Relaxed surfaces of Sc2O3 (R-3c)

Miller indices refer to the conventional cell with roughly a = 5.3 Å, c = 14.1 Å. A slab's termination, or an adsorbate's site, needn't be the most stable one. Unless it was free, the lattice is the bulk crystal's, which may come from another functional.

A (21-37) slab (48 O and 32 Sc atoms), relaxed in r2SCAN:
80
Lattice="9.4248 0 0 1.1357 9.3561 0 0 0 25.4687" pbc="T T F"
O 9.144 5.525 7.529
O 6.501 7.199 7.637
Sc 4.545 6.782 7.809
O 7.324 3.211 7.867
Sc 7.315 5.26 8.027
O 5.125 4.963 8.167
Sc 5.352 2.829 8.273
O 5.72 0.901 8.565
Sc 7.661 8.473 8.671
O 3.373 3.018 8.787
O 0.821 0.877 8.932
O 4.136 8.266 8.945
Sc 8.71 2.229 8.983
O 2.605 6.137 8.97
Sc 10.016 5.564 9.213
O 9.518 7.726 9.435
Sc 2.112 8.286 9.485
O 0.554 3.522 9.838
Sc 2.19 2.043 10.004
Sc 3.797 4.669 9.97
O 7.831 5.552 9.976
O 7.714 1.238 10.345
O 5.578 3.252 10.28
O 6.959 8.404 10.535
Sc 5.653 1.231 10.777
Sc 4.929 8.068 10.804
O 3.597 0.843 11.004
O 5.01 6.001 11.086
Sc 8.482 7.186 11.342
Sc 6.697 4.578 11.398
O 2.833 8.175 11.353
O 2.774 3.704 11.47
O 10.126 5.865 11.509
O 0.964 1.673 11.877
Sc 0.691 3.836 12.016
Sc 8.426 1.186 12.195
O 8.107 3.353 12.312
O 9.591 8.491 12.524
Sc 2.34 0.433 12.716
O 6.275 1.251 12.746
O 7.303 6.219 12.723
Sc 1.813 7.037 12.753
O 5.123 8.335 12.944
O 5.471 4.117 13.157
Sc 5.152 6.284 13.274
Sc 3.462 3.634 13.453
O 3.189 5.797 13.592
O 3.452 1.605 13.96
O 1.379 3.766 13.998
Sc 5.096 0.284 14.126
Sc 6.881 2.893 14.071
O 2.455 8.652 14.116
O 8.568 1.469 14.383
O 9.981 6.627 14.464
Sc 7.925 6.239 14.692
Sc 9.784 8.758 14.665
O 7.755 8.423 14.933
O 5.864 6.232 15.123
O 7.999 4.218 15.188
O 5.746 1.918 15.493
Sc 0.356 2.802 15.498
Sc 1.963 5.427 15.465
O 3.599 3.948 15.63
Sc 3.176 8.541 15.984
O 5.195 9.101 16.034
Sc 3.562 1.907 16.255
O 1.548 1.333 16.499
Sc 4.868 5.241 16.486
O 3.332 6.593 16.537
O 1.153 8.561 16.524
O 0.78 4.452 16.682
Sc 7.053 8.353 16.797
O 7.858 6.569 16.903
Sc 8.226 4.641 17.196
O 8.453 2.507 17.302
Sc 6.263 2.21 17.442
O 6.253 4.259 17.602
Sc 9.033 0.688 17.659
O 7.077 0.271 17.832
O 4.433 1.945 17.94

A (22-43) slab (48 O and 32 Sc atoms), relaxed in r2SCAN:
80
Lattice="9.2364 0 0 1.5394 9.8489 0 0 0 25.3036" pbc="T T F"
O 8.084 0.313 7.628
O 1.755 1.472 7.735
O 4.524 1.351 7.897
Sc 10.36 8.203 8.155
Sc 4.572 9.736 8.151
Sc 6.129 0.142 8.391
O 6.162 8.588 8.399
Sc 9.214 1.66 8.653
O 1.488 6.235 8.652
O 3.002 8.537 8.801
Sc 3.111 2.541 8.867
O 7.552 5.688 9.053
O 4.884 5.86 9.068
O 8.681 8.22 9.092
Sc 9.335 5.031 9.531
O 7.852 3.008 9.592
Sc 6.15 4.317 9.55
O 1.359 3.328 9.706
Sc 6.396 7.196 9.807
Sc 3.219 6.555 9.851
O 2.988 0.786 10.054
O 4.559 3.142 10.182
O 9.052 0.555 10.325
O 6.294 0.619 10.356
Sc 9.149 8.781 10.941
Sc 3.062 9.379 10.879
O 4.5 7.81 11.064
O 1.684 7.775 11.161
Sc 4.611 1.294 11.298
Sc 7.701 1.888 11.375
O 6.172 5.146 11.399
O 2.924 5.216 11.444
O 9.362 5.185 11.544
O 7.569 7.693 11.574
Sc 1.595 3.529 11.761
Sc 4.544 4.19 12.205
O 6.008 2.5 12.426
O 3.235 2.483 12.457
O 9.296 2.377 12.572
Sc 7.64 5.857 12.598
O 7.637 0.021 12.732
Sc 1.596 6.39 12.706
O 6.002 9.763 12.846
O 3.229 9.746 12.877
Sc 4.693 8.057 13.099
Sc 7.641 8.718 13.543
O 1.667 4.554 13.73
O 9.11 7.062 13.76
Sc 9.233 0.51 13.929
O 6.313 7.03 13.86
O 3.064 7.101 13.905
Sc 3.086 1.104 14.006
O 7.553 4.472 14.143
O 4.736 4.437 14.24
Sc 6.174 2.868 14.424
Sc 9.323 3.466 14.363
O 1.403 1.779 14.948
O 7.882 1.843 14.978
O 4.678 9.105 15.121
O 4.709 1.612 15.249
Sc 2.841 5.051 15.496
Sc 6.017 5.692 15.453
O 7.878 8.919 15.598
O 10.621 9.239 15.712
Sc 9.138 7.216 15.772
Sc 3.087 7.93 15.753
O 9.792 4.027 16.211
O 4.353 6.387 16.235
O 1.684 6.559 16.251
Sc 6.125 9.706 16.437
O 6.235 3.71 16.502
Sc 7.72 0.738 16.651
O 7.749 6.011 16.651
Sc 1.568 2.256 16.913
O 3.075 3.659 16.905
Sc 8.113 4.044 17.148
Sc 4.665 2.511 17.152
O 3.174 1.047 17.407
O 5.942 0.926 17.568
O 8.85 2.085 17.676

A (21-34) slab (42 O and 28 Sc atoms), relaxed in r2SCAN:
70
Lattice="5.6526 0 0 -0.6218 13.1815 0 0 0 26.8058" pbc="T T F"
O 4.001 12.869 7.56
O 4.326 9.595 7.766
O 2.67 6.663 8.588
Sc 4.155 7.897 8.635
Sc 3.878 11.247 8.601
Sc 4.754 1.158 8.75
O 5.355 6.294 8.788
Sc 3.829 4.916 8.972
O 1.973 4.135 9.106
O 0.959 1.01 9.442
O 4.766 3.175 9.547
Sc 1.31 5.954 9.902
O 3.724 0.126 10.095
O 2.387 10.675 10.142
O -0.356 11.171 10.103
Sc 1.176 12.578 10.245
Sc 1.142 2.868 10.334
Sc 0.789 9.423 10.535
O 4.482 8.552 10.579
O 3.497 5.447 10.942
O 1.608 7.687 11.168
O 0.585 4.619 11.511
Sc 3.893 10.39 11.631
O 2.689 2.418 11.712
Sc 4.271 3.744 11.753
Sc 3.585 7.219 11.928
Sc 3.975 0.685 12.005
O 5.513 2.008 12.015
O 1.315 12.959 12.195
O 0.315 9.919 12.432
O 4.12 12.098 12.747
O 3.099 9.097 13.03
Sc 1.44 1.638 13.243
O 5.181 6.849 13.25
Sc 1.098 8.179 13.351
Sc 0.795 5.121 13.455
O 2.365 6.451 13.555
Sc 0.454 11.662 13.562
O 4.447 4.203 13.776
O 3.427 1.202 14.058
O 1.579 3.381 14.374
O 0.578 0.341 14.611
O 2.034 11.292 14.791
Sc 3.571 12.615 14.801
Sc 3.961 6.081 14.878
Sc 3.275 9.556 15.053
O 4.857 10.882 15.094
Sc 3.653 2.91 15.174
O 1.309 8.681 15.295
O 0.286 5.613 15.638
O 4.049 7.854 15.864
O 3.064 4.749 16.226
Sc 1.105 3.877 16.271
Sc 0.752 10.432 16.472
Sc 0.717 0.722 16.561
O 2.25 2.129 16.703
O 5.159 2.625 16.664
O 3.823 13.174 16.711
Sc 0.584 7.347 16.904
O 2.78 10.125 17.259
O 0.935 12.29 17.364
O -0.079 9.165 17.7
Sc 3.717 8.384 17.834
O 2.191 7.007 18.017
Sc 2.793 12.142 18.056
Sc 3.668 2.053 18.205
Sc 3.391 5.403 18.171
O 4.876 6.637 18.218
O 3.22 3.705 19.04
O 3.546 0.431 19.246

A (21-31) slab (36 O and 24 Sc atoms), relaxed in r2SCAN:
60
Lattice="5.6526 0 0 -1.8937 11.9212 0 0 0 25.4656" pbc="T T F"
O 1.105 8.704 7.437
O 3.68 0.636 8.049
O 3.869 6.936 7.953
Sc 1.851 10.665 7.984
Sc -0.674 8.695 8.352
Sc 2.008 7.226 8.625
O 5.055 3.59 8.828
O 3.552 10.108 8.862
Sc -0.731 5.533 9.14
O 0.794 1.24 9.295
Sc 4.429 1.654 9.507
O 1.456 5.354 9.492
Sc 1.277 3.164 9.624
O 0.685 10.288 9.564
O 0.05 7.489 9.693
Sc -0.854 11.486 10.316
O 2.683 7.841 10.397
O 2.986 2.691 10.726
Sc 2.31 9.839 10.858
O 4.104 5.577 10.966
O 2.77 11.893 10.991
O 0.269 2.966 11.36
Sc -1.057 7.741 11.378
Sc 2.063 6.08 11.526
O -1.329 9.726 11.612
O 1.892 0.251 12.112
Sc 4.242 3.796 12.068
Sc 1.738 2.247 12.544
O 0.521 7.069 12.513
O 1.495 9.865 12.694
O 2.264 4.441 12.772
Sc 3.914 0.139 12.921
O 3.238 7.238 12.953
O 3.76 2.134 13.353
Sc -0.483 10.51 13.397
O -0.565 4.581 13.854
Sc 1.695 8.227 13.94
Sc -0.837 6.566 14.088
O 3.49 11.34 14.105
O 0.989 2.413 14.475
O -0.345 8.73 14.499
Sc 1.449 4.468 14.608
O 0.773 11.616 14.74
O 1.076 6.465 15.069
Sc 4.613 2.82 15.15
O 3.709 6.818 15.772
Sc 2.482 11.143 15.842
O 3.074 4.018 15.902
Sc 1.224 0.732 15.959
O 2.303 8.953 15.974
O 4.859 1.145 16.17
Sc -1.162 8.774 16.325
O 0.207 4.198 16.603
O -1.296 10.716 16.638
Sc 1.751 7.081 16.841
Sc 4.433 5.611 17.114
O 1.973 1.75 17.417
Sc 1.908 3.641 17.482
O -0.11 7.37 17.513
O 2.654 5.602 18.029

A (12-38) slab (54 O and 36 Sc atoms), relaxed in r2SCAN:
90
Lattice="7.771 0 0 0.4523 12.0622 0 0 0 27.6001" pbc="T T F"
O 6.593 5.436 7.567
Sc 6.027 7.038 8.377
O 7.869 7.898 8.408
Sc 1.871 7.085 8.537
O 1.714 4.978 8.64
O 2.762 8.961 8.808
O 4.008 6.595 8.947
Sc 7.376 4.561 9.088
O 5.337 3.617 9.329
Sc 3.641 4.695 9.332
Sc 2.284 10.631 9.696
O 4.132 11.495 9.651
O 5.682 8.782 9.764
Sc 5.986 10.858 9.75
O 6.418 0.586 10.027
O 6.723 6.192 10.169
O 8.073 10.258 10.255
Sc 3.838 8.195 10.43
Sc 7.664 8.273 10.459
O 1.743 7.247 10.574
O 7.829 3.184 10.724
Sc 5.823 2.332 10.756
O 1.531 0.382 11.016
Sc 1.859 2.38 11.077
O 2.88 4.302 11.181
O 3.905 1.84 11.54
O 3.02 9.849 11.452
Sc 3.978 11.891 11.729
Sc 7.884 11.882 11.688
O 5.829 10.944 11.814
O 4.181 6.872 12.019
Sc 2.154 6.024 12.141
Sc 6.069 6.056 12.101
O 5.653 4.032 12.296
O 6.96 8.001 12.419
O 6.744 1.503 12.687
O 0.286 5.481 12.806
Sc 3.836 3.48 12.972
Sc 7.559 3.492 12.993
O 1.717 2.619 13.062
O 0.497 10.562 13.294
Sc 2.36 9.696 13.387
Sc 6.276 9.694 13.372
O 1.986 7.668 13.552
O 3.266 11.682 13.676
O 3.107 5.151 13.924
O 4.387 9.165 14.048
Sc 4.013 7.138 14.213
Sc 7.868 7.139 14.228
O 5.876 6.271 14.306
O 4.204 2.152 14.538
Sc 2.084 1.291 14.628
Sc 6.132 1.28 14.607
O 6.087 11.353 14.794
O 6.948 3.268 14.913
O 7.184 8.832 15.181
O 0.267 0.739 15.304
Sc 4.219 10.809 15.459
Sc 8.075 10.777 15.499
O 2.192 9.961 15.581
O 0.544 5.889 15.786
Sc 2.395 4.942 15.872
Sc 6.26 4.952 15.912
O 2.016 2.932 16.06
O 3.353 6.984 16.149
O 3.041 0.469 16.419
Sc 4.061 2.391 16.523
O 4.39 4.39 16.584
Sc 0.098 2.44 16.844
O 5.862 1.587 16.876
O 4.63 9.587 17.026
Sc 6.48 8.561 17.141
Sc 2.535 8.638 17.17
O 6.071 6.575 17.345
O 7.421 10.641 17.431
O 7.274 4.185 17.573
Sc 0.387 5.975 17.85
O 0.691 8.051 17.837
O 2.241 5.339 17.949
Sc 4.089 6.202 17.904
Sc 2.28 0.076 18.268
O 0.584 1.154 18.271
Sc 6.316 0.211 18.512
O 2.365 10.239 18.653
O 3.611 7.873 18.792
O 4.659 11.855 18.96
Sc 4.502 9.748 19.063
O 6.275 8.935 19.192
Sc 8.117 9.795 19.223
O 7.551 11.397 20.033

A (21-37) slab (48 O and 32 Sc atoms), relaxed in r2SCAN:
80
Lattice="9.4248 0 0 1.1357 9.3561 0 0 0 25.6221" pbc="T T F"
O 9.652 5.07 7.545
O 7.358 2.618 7.652
Sc 5.854 3.82 7.764
O 8.936 8.029 7.98
Sc 7.334 0.62 8.276
O 5.523 0.102 8.375
Sc 6.956 7.404 8.398
O 6.851 5.304 8.504
Sc 8.664 3.984 8.717
Sc 0.84 6.476 8.729
O 4.951 7.486 8.845
O 4.613 3.146 9.004
O 2.551 5.231 9.098
O 2.723 1.117 9.313
Sc 2.579 3.249 9.531
O 0.544 2.663 9.615
Sc 0.909 0.529 9.745
O 2.045 7.886 9.885
Sc 5.288 9.234 9.933
O 8.167 0.679 10.097
Sc 3.718 6.531 10.087
O 9.152 5.541 10.198
O 7.15 7.607 10.391
O 7.315 3.507 10.585
Sc 5.348 3.009 10.924
Sc 7.061 5.604 10.865
O 5.073 5.206 11.073
O 5.394 1.004 11.271
Sc 8.731 2.316 11.439
O 3.236 3.169 11.439
O 4.259 8.15 11.523
Sc 8.172 8.966 11.504
O 0.96 0.82 11.727
O 2.46 6.042 11.964
Sc 9.903 5.562 12.115
Sc 2.183 8.115 12.215
O 9.582 7.695 12.344
O 0.522 3.541 12.568
Sc 3.853 4.797 12.768
O 7.8 5.594 12.762
O 7.66 1.272 12.86
Sc 2.182 2.069 12.854
O 5.513 3.325 13.054
O 7.013 8.527 13.278
Sc 4.987 8.107 13.408
Sc 5.556 1.304 13.507
O 3.574 0.824 13.658
O 5.075 6.046 13.895
Sc 8.423 7.257 14.118
O 2.912 8.072 14.099
O 2.798 3.697 14.183
Sc 6.728 4.55 14.183
O 10.065 5.862 14.351
O 0.961 1.66 14.549
Sc 0.687 3.857 14.698
Sc 8.399 1.262 14.757
O 8.144 3.359 15.037
O 9.445 8.615 15.231
O 6.308 1.326 15.424
Sc 2.317 0.335 15.535
O 7.292 6.187 15.525
Sc 1.882 6.989 15.689
O 5.125 8.336 15.738
Sc 5.125 6.337 15.878
O 5.49 4.203 16.007
Sc 3.456 3.617 16.091
O 3.311 5.749 16.309
O 3.483 1.635 16.525
O 1.421 3.72 16.618
O 2.219 8.736 16.777
Sc 5.194 0.39 16.893
Sc 6.795 2.882 16.905
O 8.608 1.562 17.118
O 9.937 6.764 17.247
Sc 9.639 8.818 17.224
Sc 8.126 6.246 17.346
O 7.659 8.193 17.642
Sc 9.605 3.046 17.858
O 8.102 4.248 17.97
O 5.807 1.796 18.078

A (11-23) slab (30 O and 20 Sc atoms), relaxed in r2SCAN:
50
Lattice="5.6526 0 0 2.5154 8.8873 0 0 0 26.2052" pbc="T T F"
Sc 6.862 6.237 7.816
O 5.009 6.599 8.071
O 3.168 0.845 8.402
O 3.961 3.462 8.378
O 0.578 1.306 8.454
Sc 2.106 2.606 8.484
O 6.83 4.504 8.677
O 2.29 7.501 8.693
Sc 4.187 8.452 8.705
Sc 4.717 4.917 9.437
Sc 4.629 1.775 9.505
O 2.461 2.545 10.476
O 3.263 5.631 10.702
Sc 7.675 7.472 10.73
O 4.056 8.31 10.705
O 5.354 3.439 10.823
O 6.107 6.134 10.832
Sc 1.659 4.363 10.976
O 4.384 0.418 11.129
Sc 2.411 0.973 11.773
Sc 4.563 6.704 12.081
O 2.553 7.305 12.789
Sc 5.131 3.297 12.863
O 0.789 1.556 12.967
O 1.473 4.235 12.992
O 3.591 2.004 13.238
O 5.423 8.212 13.213
Sc 4.902 0.263 13.342
O 4.343 5.142 13.417
Sc 2.333 5.743 14.125
Sc 1.97 2.587 14.432
O 5.649 3.142 15.076
Sc 5.237 8.084 15.229
O 4.679 0.12 15.382
O 6.442 6.313 15.373
O 2.84 4.137 15.5
Sc 4.874 4.975 15.475
O 3.633 6.816 15.503
O 1.919 1.015 15.729
Sc 5.405 1.785 16.7
Sc 2.179 7.53 16.768
Sc 2.709 3.995 17.501
O 4.606 4.946 17.512
O 5.719 7.943 17.528
Sc 2.275 0.954 17.721
O 0.42 0.098 17.828
O 3.803 2.253 17.752
O 1.212 2.715 17.804
O 1.887 5.848 18.134
Sc 5.687 6.21 18.389
